Relaxed structures from a DFT study of these cases:
- the reaction [C2H3O2]* + Mo(PhEt)2 → [C2H3O2]Mo(PhEt)* + PhEt (Mo(PhEt)2 = bis(ethylbenzene)molybdenum) at a full inhibitor layer of acetic acid (bound by AcOH + OH* → C2H3O2* + H2O; 3.4 per nm²), less one molecule per cell, on amorphous SiO2 with 4.1 OH per nm²
- the reaction [C2H3O2]* + Mo(PhEt)2 → [C2H3O2]Mo(PhEt)* + PhEt (Mo(PhEt)2 = bis(ethylbenzene)molybdenum) at a full inhibitor layer of acetic acid (bound by AcOH + OH* → C2H3O2* + H2O; 3.4 per nm²) on amorphous SiO2 with 4.1 OH per nm²
- the reaction O-H* + Mo(PhEt)2 → O-Mo(PhEt)(PhEt·H)* (Mo(PhEt)2 = bis(ethylbenzene)molybdenum) at a full inhibitor layer of acetic acid (bound by AcOH + OH* → C2H3O2* + H2O; 3.4 per nm²), less one molecule per cell, on amorphous SiO2 with 4.1 OH per nm²
- bis(ethylbenzene)molybdenum adsorbed on a full inhibitor layer of acetic acid (bound by AcOH + OH* → C2H3O2* + H2O; 3.4 per nm²) on amorphous SiO2 with 4.1 OH per nm²
- the reaction O-H* + Mo(PhEt)2 → O-Mo(PhEt)(PhEt·H)* (Mo(PhEt)2 = bis(ethylbenzene)molybdenum) at a full inhibitor layer of acetic acid (bound by AcOH + OH* → C2H3O2* + H2O; 3.4 per nm²) on amorphous SiO2 with 4.1 OH per nm²
- bis(ethylbenzene)molybdenum adsorbed on a full inhibitor layer of acetic acid (bound by AcOH + OH* → C2H3O2* + H2O; 3.4 per nm²), less one molecule per cell, on amorphous SiO2 with 4.1 OH per nm²

They can include metastable forms and reference structures, such as a clean host or a free molecule. Learned potentials proposed many of the starting structures, and made any amorphous part.

A slab (C26H42MoO65Si29), relaxed in r2SCAN+rVV10 with the first 34 atoms held:
163
Lattice="12.0481 0 0 -0.1842 12.0409 0 0 0 32.5" pbc="T T F"
H 6.495 8.504 6
H 1.397 2.37 6.221
H 5.891 4.253 6.189
H 11.44 11.547 6.236
O 0.269 11.591 6.618
O 0.771 2.226 6.933
O 8.161 3.645 7.092
H 10.633 4.226 7.212
Si 6.606 3.958 7.436
Si 6.571 8.685 7.449
Si 0.771 0.764 7.654
O 7.192 10.182 7.744
H 2.94 4.14 7.884
Si 9.444 3.98 8.027
O 5.941 2.668 8.148
O 7.549 7.546 8.092
O 5.076 8.57 8.086
O 2.237 0.405 8.21
O 6.488 5.182 8.481
O 9.145 0.083 8.704
O 11.695 0.874 8.784
O 9.067 5.368 8.81
O 3.884 10.753 8.875
O 9.703 2.679 8.951
Si 7.654 6.183 8.968
Si 7.948 10.878 9.001
Si 3.326 0.06 9.347
Si 10.2 1.178 9.301
Si 4.285 9.267 9.312
O 8.806 9.659 9.647
O 2.968 8.441 9.835
O 6.863 11.426 10.101
O 5.329 9.28 10.562
O 2.308 11.819 10.685
Si 3.013 4.301 9.323
O 3.038 5.896 9.445
O 4.474 1.162 9.66
Si 5.353 2.518 9.656
O 4.374 3.744 9.991
O 1.799 3.592 10.13
O 7.352 6.405 10.549
Si 2.844 7.018 10.562
O 6.535 2.653 10.771
O 10.315 1.09 10.912
O 1.385 6.758 11.222
Si 9.204 9.469 11.215
O 11.741 3.26 11.542
O 10.693 9.987 11.49
O 4.115 7.037 11.584
O 9.05 3.185 11.731
Si 1.311 3.317 11.653
O 8.999 7.964 11.744
Si 7.106 11.476 11.707
Si 10.456 2.37 11.907
Si 4.958 8.406 11.92
Si 7.602 2.486 11.967
Si 7.674 7.057 11.995
Si 1.979 0.288 12.127
O 7.849 0.893 12.119
O 8.222 10.4 12.084
O 1.967 1.928 12.212
O 0.275 11.845 12.287
O 6.398 7.954 12.489
O 1.701 4.591 12.604
Si 1.165 6.136 12.714
O 5.863 11.163 12.689
Si 11.388 10.647 12.791
O 3.989 9.239 12.906
O 7.966 6.003 13.191
O 2.707 11.575 13.221
O 11.688 6.141 13.296
O 10.688 1.894 13.436
O 0.168 9.429 13.439
O 7.143 2.956 13.463
O 1.909 7.282 13.605
O 10.288 11.32 13.812
Si 3.328 10.274 13.971
H 5.677 5.602 14.26
Si 5.865 11.34 14.319
Si 10.193 0.746 14.449
H 4.2 6.606 14.354
Si 1.125 8.498 14.36
O 6.091 0.877 14.577
Si 7.279 1.927 14.715
H 4.57 3.077 14.796
Si 8.215 6.283 14.801
Si 11.249 6.525 14.826
O 8.684 1.155 14.868
C 5.102 6.29 14.878
O 9.713 6.938 14.904
O 2.264 9.489 14.912
O 7.199 10.571 14.901
O 4.483 10.837 14.929
O 7.2 7.534 15.216
O 0.928 0.165 15.269
C 5.853 7.51 15.33
O 1.644 5.113 15.377
O 0.113 7.754 15.398
O 8.026 5.116 15.83
O 11.485 5.17 15.772
H 4.773 5.777 15.784
O 5.288 8.453 15.82
H 9.554 10.16 15.835
O 10.925 0.775 15.934
C 4.541 2.972 15.884
C 0.669 4.625 15.898
H 4.306 1.924 16.089
O 6.97 2.697 16.131
C 0.131 0.316 16.162
C 7.527 10.711 16.219
H 1.389 2.681 16.254
H 3.775 3.631 16.282
C 5.855 3.325 16.481
H 8.572 8.91 16.547
C 8.777 9.981 16.578
C 0.714 3.389 16.732
H 11.776 2.961 16.88
H 9.65 3.542 17.002
O 6.859 11.38 16.966
O 5.941 4.194 17.357
C 0.377 0.03 17.606
H 9.095 10.275 17.574
H 1.132 3.646 17.708
H 6.787 8.39 17.672
H 2.887 6.02 17.822
H 1.248 11.879 17.774
Mo 7.708 5.066 17.94
H 11.663 11.186 17.884
C 9.446 3.869 18.023
H 0.015 0.85 18.226
H 11.184 5.18 18.164
H 7.849 2.409 18.425
H 4.535 7.717 18.405
C 10.491 4.575 18.735
H 8.877 7.401 18.738
C 6.723 7.923 18.655
C 5.414 7.205 18.777
C 8.463 3.184 18.875
C 2.789 5.916 18.906
C 7.88 6.983 18.897
H 4.143 4.248 19.107
H 1.894 5.326 19.113
H 2.623 6.913 19.319
C 5.317 5.991 19.357
H 6.758 8.762 19.372
C 4.015 5.256 19.519
C 6.509 5.297 19.854
C 7.762 5.961 19.904
C 10.66 4.46 20.082
C 8.77 2.996 20.262
H 6.352 4.426 20.482
H 11.467 5.003 20.565
H 3.851 5.105 20.594
H 8.55 5.658 20.579
H 8.154 2.307 20.834
C 9.816 3.621 20.879
H 11.333 1.608 22.066
H 0.233 3.093 22.057
C 10.145 3.403 22.329
C 11.429 2.594 22.523
H 9.31 2.891 22.814
H 10.253 4.371 22.832
H 11.657 2.461 23.582

A slab (C10H22O65Si29), relaxed in r2SCAN+rVV10 with the first 34 atoms held:
126
Lattice="12.0481 0 0 -0.1842 12.0409 0 0 0 27.5" pbc="T T F"
H 6.495 8.504 6
H 1.397 2.37 6.221
H 5.891 4.253 6.189
H 11.44 11.547 6.235
O 0.269 11.591 6.618
O 0.771 2.226 6.933
O 8.161 3.645 7.092
H 10.633 4.226 7.212
Si 6.606 3.958 7.436
Si 6.571 8.685 7.449
Si 0.771 0.764 7.654
O 7.192 10.182 7.743
H 2.94 4.14 7.884
Si 9.444 3.98 8.027
O 5.941 2.668 8.148
O 7.549 7.546 8.092
O 5.076 8.57 8.086
O 2.237 0.405 8.21
O 6.488 5.182 8.481
O 9.145 0.083 8.704
O 11.695 0.874 8.784
O 9.067 5.368 8.81
O 3.884 10.753 8.875
O 9.703 2.679 8.951
Si 7.654 6.183 8.968
Si 7.948 10.878 9
Si 3.326 0.06 9.347
Si 10.2 1.178 9.301
Si 4.285 9.267 9.312
O 8.806 9.659 9.647
O 2.968 8.441 9.835
O 6.863 11.426 10.101
O 5.329 9.28 10.562
O 2.308 11.819 10.685
Si 3.003 4.296 9.329
O 2.999 5.89 9.474
O 4.473 1.163 9.66
Si 5.353 2.52 9.656
O 4.373 3.748 9.988
O 1.794 3.573 10.133
O 7.306 6.457 10.52
Si 2.843 7.024 10.583
O 6.543 2.646 10.762
O 10.338 1.104 10.908
Si 9.199 9.474 11.215
O 1.41 6.786 11.306
O 10.687 9.992 11.486
O 11.746 3.28 11.573
O 4.134 7.038 11.584
Si 1.319 3.309 11.664
O 9.005 7.963 11.738
Si 7.108 11.485 11.711
O 9.049 3.178 11.764
Si 10.465 2.372 11.924
Si 4.971 8.405 11.922
Si 7.602 2.464 11.964
Si 7.664 7.079 11.959
Si 1.999 0.287 12.134
O 7.907 0.882 12.071
O 8.193 10.375 12.091
O 1.972 1.919 12.213
O 0.307 11.816 12.298
O 6.408 7.958 12.522
O 1.759 4.571 12.608
O 5.878 11.263 12.746
Si 1.221 6.102 12.78
Si 11.423 10.613 12.782
O 4.005 9.244 12.904
O 7.966 5.925 13.038
O 2.759 11.594 13.224
O 10.737 1.83 13.42
O 7.055 2.863 13.445
O 11.754 6.072 13.386
O 0.236 9.375 13.357
O 1.959 7.223 13.711
O 10.342 11.251 13.843
Si 3.351 10.285 13.967
H 5.603 4.815 14.087
H 5.115 6.482 14.325
Si 10.231 0.698 14.437
Si 1.153 8.488 14.356
Si 5.888 11.377 14.384
Si 8.543 5.719 14.53
O 9.185 4.244 14.615
O 6.128 0.878 14.807
O 8.7 1.07 14.792
Si 7.333 1.94 14.759
C 5.201 5.514 14.823
Si 11.283 6.519 14.887
O 9.703 6.823 14.853
O 2.278 9.501 14.904
O 7.159 10.479 14.933
O 4.528 10.757 14.958
O 0.974 0.266 15.227
H 4.221 5.19 15.161
O 0.085 7.817 15.392
H 9.396 3.911 15.516
O 1.57 4.913 15.485
O 7.418 5.998 15.68
H 9.44 9.591 15.718
O 10.951 0.759 15.929
O 11.48 5.318 16.014
C 6.128 5.646 15.987
C 0.185 0.37 16.132
O 7.163 2.83 16.123
C 0.611 4.672 16.177
C 7.603 10.54 16.222
H 8.238 8.529 16.413
C 8.668 9.53 16.485
O 7.159 11.328 17.017
O 9.158 3.197 17.076
O 5.825 5.518 17.139
C 7.974 2.966 17.197
H 11.708 3.059 17.175
H 1.461 3.071 17.28
C 0.556 3.672 17.28
H 9.084 9.68 17.477
C 0.47 0.064 17.566
H 1.542 0.007 17.728
H -0.162 11.135 17.798
H 0.004 0.797 18.222
H 0.462 4.201 18.231
H 6.796 1.837 18.525
C 7.245 2.831 18.482
H 6.437 3.565 18.496
H 7.921 2.987 19.317

A slab (C10H22O65Si29), relaxed in r2SCAN+rVV10 with the first 34 atoms held:
126
Lattice="12.0481 0 0 -0.1842 12.0409 0 0 0 27.5" pbc="T T F"
H 6.495 8.504 6
H 1.397 2.37 6.221
H 5.891 4.253 6.189
H 11.44 11.547 6.235
O 0.269 11.591 6.618
O 0.771 2.226 6.933
O 8.161 3.645 7.092
H 10.633 4.226 7.212
Si 6.606 3.958 7.436
Si 6.571 8.685 7.449
Si 0.771 0.764 7.654
O 7.192 10.182 7.743
H 2.94 4.14 7.884
Si 9.444 3.98 8.027
O 5.941 2.668 8.148
O 7.549 7.546 8.092
O 5.076 8.57 8.086
O 2.237 0.405 8.21
O 6.488 5.182 8.481
O 9.145 0.083 8.704
O 11.695 0.874 8.784
O 9.067 5.368 8.81
O 3.884 10.753 8.875
O 9.703 2.679 8.951
Si 7.654 6.183 8.968
Si 7.948 10.878 9
Si 3.326 0.06 9.347
Si 10.2 1.178 9.301
Si 4.285 9.267 9.312
O 8.806 9.659 9.647
O 2.968 8.441 9.835
O 6.863 11.426 10.101
O 5.329 9.28 10.562
O 2.308 11.819 10.685
Si 3.003 4.296 9.329
O 2.997 5.89 9.477
O 4.473 1.164 9.66
Si 5.353 2.52 9.656
O 4.374 3.749 9.989
O 1.796 3.572 10.135
O 7.308 6.46 10.516
Si 2.842 7.026 10.585
O 6.543 2.649 10.761
O 10.336 1.103 10.908
Si 9.203 9.482 11.214
O 1.406 6.789 11.306
O 10.69 10.001 11.481
O 11.747 3.278 11.573
O 4.132 7.038 11.587
Si 1.32 3.307 11.665
O 9.013 7.97 11.733
Si 7.105 11.486 11.712
O 9.05 3.179 11.762
Si 10.465 2.371 11.923
Si 4.975 8.403 11.927
Si 7.602 2.469 11.965
Si 7.675 7.084 11.951
Si 2.002 0.285 12.137
O 7.9 0.886 12.077
O 8.196 10.381 12.09
O 1.975 1.919 12.215
O 0.308 11.819 12.302
O 6.413 7.948 12.519
O 1.753 4.573 12.611
O 5.875 11.261 12.743
Si 1.211 6.103 12.777
Si 11.42 10.618 12.782
O 4.007 9.242 12.906
O 7.996 5.921 13.015
O 2.758 11.588 13.225
O 10.736 1.832 13.421
O 7.059 2.881 13.445
O 11.747 6.068 13.392
O 0.224 9.376 13.363
O 1.947 7.223 13.712
H 5.398 5.266 13.825
O 10.338 11.257 13.84
Si 3.356 10.28 13.973
Si 10.226 0.702 14.437
Si 1.145 8.492 14.359
Si 5.887 11.379 14.383
Si 8.545 5.694 14.514
O 9.211 4.231 14.612
H 4.108 6.148 14.701
O 6.124 0.887 14.791
O 8.699 1.086 14.799
Si 7.329 1.947 14.752
C 5.053 5.619 14.8
Si 11.28 6.514 14.894
O 9.696 6.801 14.877
O 2.272 9.503 14.904
O 7.176 10.503 14.919
O 4.526 10.77 14.96
O 0.974 0.288 15.224
H 4.917 4.73 15.42
C 6.086 6.5 15.417
O 0.079 7.815 15.396
H 9.424 3.894 15.509
O 1.587 4.918 15.507
O 7.314 5.878 15.567
H 9.431 9.601 15.704
O 5.924 7.617 15.814
O 10.947 0.755 15.93
O 11.49 5.31 16.019
C 0.183 0.372 16.128
O 7.136 2.821 16.132
C 0.618 4.661 16.178
C 7.587 10.541 16.217
H 8.228 8.556 16.439
C 8.67 9.554 16.483
O 7.101 11.298 17.02
H 11.691 3.041 17.147
O 9.139 3.2 17.073
H 1.443 3.015 17.23
C 7.945 3.019 17.185
C 0.551 3.634 17.257
H 9.097 9.73 17.466
C 0.468 0.041 17.557
H 1.541 0.019 17.725
H -0.125 11.089 17.759
H 12.018 0.739 18.228
H 0.481 4.141 18.222
H 6.39 3.741 18.425
C 7.202 3.015 18.476
H 6.75 2.031 18.613
H 7.871 3.248 19.298

A slab (C26H42MoO65Si29), relaxed in r2SCAN+rVV10 with the first 34 atoms held:
163
Lattice="12.0481 0 0 -0.1842 12.0409 0 0 0 32.5" pbc="T T F"
H 6.495 8.504 6
H 1.397 2.37 6.221
H 5.891 4.253 6.189
H 11.44 11.547 6.236
O 0.269 11.591 6.618
O 0.771 2.226 6.933
O 8.161 3.645 7.092
H 10.633 4.226 7.212
Si 6.606 3.958 7.436
Si 6.571 8.685 7.449
Si 0.771 0.764 7.654
O 7.192 10.182 7.744
H 2.94 4.14 7.884
Si 9.444 3.98 8.027
O 5.941 2.668 8.148
O 7.549 7.546 8.092
O 5.076 8.57 8.086
O 2.237 0.405 8.21
O 6.488 5.182 8.481
O 9.145 0.083 8.704
O 11.695 0.874 8.784
O 9.067 5.368 8.81
O 3.884 10.753 8.875
O 9.703 2.679 8.951
Si 7.654 6.183 8.968
Si 7.948 10.878 9.001
Si 3.326 0.06 9.347
Si 10.2 1.178 9.301
Si 4.285 9.267 9.312
O 8.806 9.659 9.647
O 2.968 8.441 9.835
O 6.863 11.426 10.101
O 5.329 9.28 10.562
O 2.308 11.819 10.685
Si 3.006 4.293 9.328
O 3.007 5.889 9.465
O 4.473 1.162 9.657
Si 5.356 2.516 9.658
O 4.377 3.746 9.99
O 1.795 3.574 10.132
O 7.31 6.452 10.523
Si 2.844 7.02 10.575
O 6.541 2.628 10.772
O 10.341 1.116 10.909
Si 9.185 9.47 11.218
O 1.407 6.775 11.29
O 10.668 9.997 11.491
O 11.742 3.29 11.574
O 4.132 7.033 11.579
Si 1.317 3.309 11.662
O 9.001 7.958 11.746
Si 7.104 11.493 11.708
O 9.038 3.183 11.787
Si 10.46 2.381 11.929
Si 4.968 8.399 11.92
Si 7.598 2.452 11.98
Si 7.661 7.074 11.965
Si 1.992 0.286 12.132
O 7.939 0.875 12.073
O 8.159 10.355 12.09
O 1.963 1.917 12.211
O 0.302 11.809 12.284
O 6.403 7.955 12.525
O 1.768 4.568 12.607
O 5.85 11.332 12.724
Si 1.221 6.096 12.765
Si 11.408 10.622 12.783
O 4.001 9.246 12.891
O 7.948 5.928 13.058
O 2.751 11.592 13.221
O 10.735 1.847 13.428
O 11.758 6.046 13.379
O 0.204 9.377 13.373
O 7.022 2.82 13.46
O 1.949 7.229 13.69
H 5.455 5.691 13.837
O 10.329 11.275 13.828
Si 3.341 10.28 13.956
Si 10.238 0.713 14.449
Si 1.136 8.483 14.351
Si 5.884 11.367 14.363
Si 8.509 5.721 14.558
O 9.105 4.228 14.662
O 8.716 1.098 14.836
Si 7.335 1.936 14.79
O 7.208 10.516 14.811
O 6.161 0.834 14.905
C 5.11 5.684 14.871
H 4.126 6.142 14.938
Si 11.295 6.478 14.885
O 9.717 6.776 14.859
O 2.269 9.493 14.891
O 4.526 10.749 14.937
O 0.986 0.278 15.177
H 5.018 4.63 15.166
H 9.351 9.186 15.173
O 0.086 7.785 15.387
H 9.374 3.908 15.549
O 1.616 4.957 15.527
O 7.382 6.043 15.69
C 6.06 6.372 15.782
O 10.978 0.75 15.931
O 11.495 5.258 15.993
C 7.482 9.847 15.954
C 0.217 0.347 16.104
C 8.91 9.488 16.118
O 7.134 2.818 16.165
C 0.646 4.653 16.178
H 9.456 10.375 16.467
O 5.704 7.07 16.737
O 6.596 9.65 16.792
H 9.005 8.699 16.861
O 9.147 3.143 17.106
H 3.954 9.285 17.059
H 1.477 2.98 17.184
C 7.955 2.965 17.226
H 11.722 3.057 17.202
H 2.221 7.685 17.237
C 0.604 3.623 17.255
C 0.343 12.022 17.514
H -0.103 11.045 17.72
H 4.841 11.493 17.665
H 1.418 11.944 17.659
C 3.59 9.78 17.954
H 0.08 0.689 18.212
H 0.612 4.134 18.222
H 8.511 5.492 18.209
H 9.624 6.84 18.237
H -0.04 8.309 18.245
H 0.284 6.581 18.271
C 2.072 7.809 18.314
Mo 6.328 8.238 18.343
C 4.076 11.041 18.286
C 7.228 2.885 18.523
H 6.323 3.491 18.476
H 6.913 1.849 18.677
C 0.614 7.542 18.668
C 2.582 9.172 18.709
H 2.712 7.049 18.78
C 8.947 6.25 18.866
H 7.869 3.203 19.339
H 9.024 8.973 19.31
C 7.853 7.133 19.39
C 3.587 11.704 19.405
H 10.497 4.887 19.56
H 6.388 5.539 19.574
C 8.069 8.542 19.596
H 4.151 0.643 19.673
H 0.45 7.517 19.746
C 6.594 6.582 19.795
C 2.101 9.851 19.829
C 9.748 5.566 19.975
C 7.045 9.365 20.146
C 5.533 7.416 20.229
H 7.189 10.438 20.201
C 2.601 11.102 20.18
H 4.553 7.001 20.426
C 5.758 8.823 20.384
H 1.324 9.406 20.44
H 9.089 4.991 20.629
H 10.258 6.303 20.598
H 4.94 9.47 20.675
H 2.216 11.606 21.058

A slab (C18H32MoO65Si29), relaxed in r2SCAN+rVV10 with the first 34 atoms held:
145
Lattice="12.0481 0 0 -0.1842 12.0409 0 0 0 32.5" pbc="T T F"
H 6.495 8.504 6
H 1.397 2.37 6.221
H 5.891 4.253 6.189
H 11.44 11.547 6.236
O 0.269 11.591 6.618
O 0.771 2.226 6.933
O 8.161 3.645 7.092
H 10.633 4.226 7.212
Si 6.606 3.958 7.436
Si 6.571 8.685 7.449
Si 0.771 0.764 7.654
O 7.192 10.182 7.744
H 2.94 4.14 7.884
Si 9.444 3.98 8.027
O 5.941 2.668 8.148
O 7.549 7.546 8.092
O 5.076 8.57 8.086
O 2.237 0.405 8.21
O 6.488 5.182 8.481
O 9.145 0.083 8.704
O 11.695 0.874 8.784
O 9.067 5.368 8.81
O 3.884 10.753 8.875
O 9.703 2.679 8.951
Si 7.654 6.183 8.968
Si 7.948 10.878 9.001
Si 3.326 0.06 9.347
Si 10.2 1.178 9.301
Si 4.285 9.267 9.312
O 8.806 9.659 9.647
O 2.968 8.441 9.835
O 6.863 11.426 10.101
O 5.329 9.28 10.562
O 2.308 11.819 10.685
Si 3.008 4.295 9.33
O 3.009 5.89 9.473
O 4.474 1.162 9.657
Si 5.357 2.515 9.659
O 4.378 3.746 9.99
O 1.796 3.58 10.137
O 7.305 6.461 10.516
Si 2.845 7.023 10.583
O 6.539 2.624 10.778
O 10.344 1.11 10.907
Si 9.19 9.476 11.217
O 1.41 6.779 11.302
O 10.668 10.016 11.489
O 11.742 3.288 11.576
O 4.134 7.039 11.586
Si 1.316 3.312 11.666
O 9.016 7.96 11.734
Si 7.105 11.488 11.711
O 9.043 3.174 11.774
Si 10.464 2.373 11.928
Si 4.978 8.4 11.925
Si 7.605 2.445 11.98
Si 7.676 7.078 11.952
Si 1.994 0.289 12.131
O 7.943 0.868 12.072
O 8.159 10.349 12.093
O 1.967 1.921 12.211
O 0.304 11.816 12.297
O 6.417 7.948 12.522
O 1.757 4.57 12.617
O 5.862 11.325 12.74
Si 1.216 6.101 12.778
Si 11.415 10.62 12.786
O 4.023 9.247 12.91
O 7.989 5.908 13.011
O 2.757 11.594 13.212
O 0.216 9.367 13.346
O 10.745 1.824 13.42
O 11.75 6.065 13.39
O 7.049 2.816 13.467
H 5.551 5.594 13.655
O 1.948 7.227 13.706
O 10.346 11.256 13.857
Si 3.346 10.287 13.96
Si 1.137 8.49 14.349
Si 5.889 11.357 14.381
Si 10.253 0.703 14.457
O 9.277 4.192 14.534
Si 8.572 5.641 14.488
C 5.137 5.67 14.659
H 4.24 6.289 14.655
O 8.735 1.092 14.849
Si 7.353 1.929 14.801
O 6.187 0.824 14.918
Si 11.281 6.506 14.893
O 9.691 6.775 14.865
O 2.26 9.51 14.884
O 7.178 10.469 14.859
H 4.841 4.657 14.961
O 4.51 10.782 14.95
O 1.014 0.267 15.218
H 9.509 3.863 15.426
O 0.069 7.818 15.386
O 1.606 4.962 15.539
H 9.391 9.317 15.541
O 7.394 5.724 15.609
C 6.112 6.199 15.646
O 11.003 0.785 15.934
O 11.496 5.316 16.026
C 7.371 9.786 16.022
C 0.242 0.412 16.133
O 7.117 2.855 16.139
C 0.647 4.717 16.23
C 8.796 9.622 16.401
O 5.793 6.868 16.632
O 6.416 9.422 16.706
H 9.199 10.581 16.751
C 7.91 3.277 17.14
O 9.119 3.297 17.055
H 8.882 8.887 17.198
H 11.754 3.161 17.33
H 2.695 10.155 17.321
H 1.509 3.158 17.385
C 0.61 3.768 17.379
H 2.108 7.719 17.437
C 0.562 0.171 17.572
H 1.63 0.292 17.738
Mo 4.988 8.383 17.751
H 0.121 11.174 17.805
H 4.297 11.877 17.791
H 6.61 4.66 18.058
C 2.848 8.128 18.116
C 3.167 9.528 18.067
H 12.027 0.814 18.227
C 7.131 3.736 18.324
H 0.554 4.346 18.304
H 6.373 2.998 18.587
C 4.544 11.529 18.8
C 4.161 10.081 18.927
H 5.632 11.627 18.905
H 3.357 6.215 19.006
C 3.526 7.285 19.036
H 7.798 3.928 19.158
H 4.297 1.424 19.715
H 2.951 0.276 19.772
C 4.037 0.37 19.843
C 4.603 7.802 19.812
C 4.909 9.206 19.766
H 5.186 7.144 20.444
H 5.731 9.597 20.355
H 4.322 0.07 20.853

A slab (C24H40MoO64Si29), relaxed in r2SCAN+rVV10 with the first 34 atoms held:
158
Lattice="12.0481 0 0 -0.1842 12.0409 0 0 0 30" pbc="T T F"
H 6.495 8.504 6
H 1.397 2.37 6.221
H 5.891 4.253 6.189
H 11.44 11.547 6.235
O 0.269 11.591 6.618
O 0.771 2.226 6.933
O 8.161 3.645 7.092
H 10.633 4.226 7.212
Si 6.606 3.958 7.436
Si 6.571 8.685 7.449
Si 0.771 0.764 7.654
O 7.192 10.182 7.744
H 2.94 4.14 7.884
Si 9.444 3.98 8.027
O 5.941 2.668 8.148
O 7.549 7.546 8.092
O 5.076 8.57 8.086
O 2.237 0.405 8.21
O 6.488 5.182 8.481
O 9.145 0.083 8.704
O 11.695 0.874 8.784
O 9.067 5.368 8.81
O 3.884 10.753 8.875
O 9.703 2.679 8.951
Si 7.654 6.183 8.968
Si 7.948 10.878 9.001
Si 3.326 0.06 9.346
Si 10.2 1.178 9.301
Si 4.285 9.267 9.312
O 8.806 9.659 9.647
O 2.968 8.441 9.835
O 6.863 11.426 10.101
O 5.329 9.28 10.562
O 2.308 11.819 10.685
Si 2.993 4.296 9.329
O 2.992 5.892 9.469
O 4.472 1.164 9.662
Si 5.352 2.524 9.658
O 4.362 3.746 9.986
O 1.78 3.596 10.147
O 7.315 6.473 10.516
Si 2.855 7.025 10.58
O 6.534 2.673 10.766
O 10.347 1.099 10.907
Si 9.22 9.494 11.209
O 1.421 6.805 11.312
O 10.713 10.014 11.458
O 11.742 3.267 11.602
O 4.148 7.029 11.576
Si 1.312 3.306 11.676
O 9.033 7.982 11.731
Si 7.11 11.484 11.713
O 9.048 3.165 11.768
Si 10.458 2.35 11.95
Si 7.693 7.1 11.948
Si 4.986 8.396 11.92
O 7.892 0.89 12.035
Si 7.594 2.469 11.97
Si 2.023 0.286 12.141
O 8.208 10.383 12.087
O 1.989 1.918 12.199
O 0.344 11.807 12.383
O 6.424 7.956 12.521
O 1.747 4.572 12.634
Si 1.207 6.106 12.763
Si 11.418 10.6 12.789
O 5.898 11.255 12.769
O 3.999 9.224 12.893
O 8.028 5.94 13.006
O 2.79 11.599 13.234
O 0.224 9.335 13.341
O 10.742 1.786 13.43
O 11.744 6.079 13.375
O 7.034 2.853 13.452
H 5.801 5.334 13.659
O 1.947 7.173 13.761
O 10.33 11.221 13.827
Si 3.37 10.271 13.962
O 9.306 4.192 14.448
Si 1.138 8.476 14.363
Si 5.904 11.371 14.411
Si 10.22 0.666 14.476
Si 8.601 5.634 14.476
H 4.469 6.13 14.539
C 5.25 5.37 14.592
O 8.644 1.007 14.682
H 0.866 2.845 14.706
O 6.09 0.875 14.844
Si 7.321 1.912 14.759
H 4.747 4.413 14.753
Si 11.315 6.472 14.903
O 9.726 6.734 14.931
O 2.265 9.506 14.885
O 7.171 10.478 14.97
O 4.55 10.707 14.96
H 1.088 0.378 15.237
H 9.524 3.783 15.32
C 1.626 2.494 15.393
O 0.074 7.805 15.404
O 7.443 5.785 15.623
C 1.713 1.111 15.732
H 9.488 9.598 15.686
H 2.426 4.461 15.81
C 6.093 5.647 15.798
O 10.875 0.672 15.922
O 11.781 5.217 15.864
C 2.549 3.395 15.98
O 7.224 2.807 16.139
C 7.69 10.592 16.232
H 11.573 1.267 16.285
H 8.299 8.578 16.475
C 8.749 9.574 16.487
C 2.734 0.671 16.606
O 9.303 3.261 16.864
O 5.65 5.751 16.908
H 2.585 11.663 16.869
C 3.474 2.976 16.97
O 7.306 11.428 17.007
C 8.116 3.144 17.094
C 11.743 5.063 17.215
C 3.583 1.578 17.284
H 4.143 3.696 17.426
H 9.216 9.764 17.45
Mo 1.465 2.27 17.637
H -0.153 11.124 17.595
H 4.632 11.067 17.596
H 5.63 1.346 17.702
O 0.286 4.147 17.736
H 9.875 5.956 17.684
H 11.241 7.07 17.762
C 10.924 6.047 17.981
C 4.684 1.103 18.196
H 10.655 1.134 18.228
H 6.62 4.023 18.306
C 7.494 3.381 18.421
H 1.307 10.792 18.525
C 4.521 11.653 18.509
C 0.301 11.216 18.587
C 11.494 1.506 18.806
H 7.156 2.425 18.826
C 0.563 0.628 18.964
H 11.02 5.844 19.043
H 3.615 11.315 19.013
H 4.658 1.69 19.122
H 8.22 3.83 19.091
H 5.372 11.418 19.148
H 11.466 9.368 19.329
C 1.665 1.198 19.641
C 11.519 10.425 19.602
H 10.501 10.816 19.657
H 2.558 0.617 19.827
C 11.231 2.537 19.787
H 10.216 2.873 19.959
C 1.546 2.544 20.077
C 0.249 3.071 20.424
H 2.429 3.019 20.49
H -0.094 10.494 20.601
H 0.162 3.88 21.142
